Relaxed surfaces of Al (P63/mmc)

Miller indices refer to the conventional cell with roughly a = 2.8 Å, c = 4.6 Å. A slab's termination, or an adsorbate's site, needn't be the most stable one. Unless it was free, the lattice is the bulk crystal's, which may come from another functional.

A (0001) slab (Al4), relaxed in RPBE:
4
Lattice="2.871 0 0 -1.4355 2.4863 0 0 0 21.0461" pbc="T T F"
Al 1.435 0.829 6.918
Al 0 1.658 9.326
Al 1.435 0.829 11.72
Al 0 1.658 14.128

A (0001) slab with O added as an adsorbate (Al28O), relaxed in RPBE with the first 14 atoms held:
29
Lattice="-1.4355 7.459 0 -7.1774 2.4863 0 0 0 21.0461" pbc="T T F"
Al -1.435 0.829 5.668
Al -5.742 3.315 5.668
Al -2.871 3.315 5.668
Al -7.177 5.801 5.668
Al -4.306 5.801 5.668
Al -1.435 5.801 5.668
Al -5.742 8.288 5.668
Al -2.871 1.658 8.076
Al -7.177 4.144 8.076
Al -4.306 4.144 8.076
Al -1.435 4.144 8.076
Al -5.742 6.63 8.076
Al -2.871 6.63 8.076
Al -7.177 9.117 8.076
Al -5.742 8.288 10.341
Al -1.427 0.832 10.378
Al -5.749 3.321 10.378
Al -2.86 3.302 10.352
Al -7.179 5.792 10.378
Al -4.324 5.799 10.352
Al -1.429 5.818 10.352
Al -4.259 2.462 12.678
Al -2.871 4.973 12.745
Al -4.352 7.43 12.678
Al -7.18 7.513 12.678
Al -1.458 2.538 12.761
Al -5.686 4.966 12.761
Al -1.469 7.414 12.761
O -7.177 4.144 13.547

A (0001) slab (Al28), relaxed in RPBE with the first 14 atoms held:
28
Lattice="-1.4355 7.459 0 -7.1774 2.4863 0 0 0 21.0461" pbc="T T F"
Al -1.435 0.829 5.668
Al -5.742 3.315 5.668
Al -2.871 3.315 5.668
Al -7.177 5.801 5.668
Al -4.306 5.801 5.668
Al -1.435 5.801 5.668
Al -5.742 8.288 5.668
Al -2.871 1.658 8.076
Al -7.177 4.144 8.076
Al -4.306 4.144 8.076
Al -1.435 4.144 8.076
Al -5.742 6.63 8.076
Al -2.871 6.63 8.076
Al -7.177 9.117 8.076
Al -1.435 0.829 10.369
Al -5.742 3.315 10.369
Al -2.871 3.315 10.369
Al -7.178 5.801 10.369
Al -4.306 5.802 10.369
Al -1.435 5.801 10.369
Al -5.742 8.288 10.368
Al 0 0 12.753
Al -4.306 2.486 12.752
Al -1.435 2.486 12.753
Al -5.742 4.973 12.753
Al -2.871 4.973 12.753
Al -7.177 7.459 12.752
Al -4.307 7.459 12.752
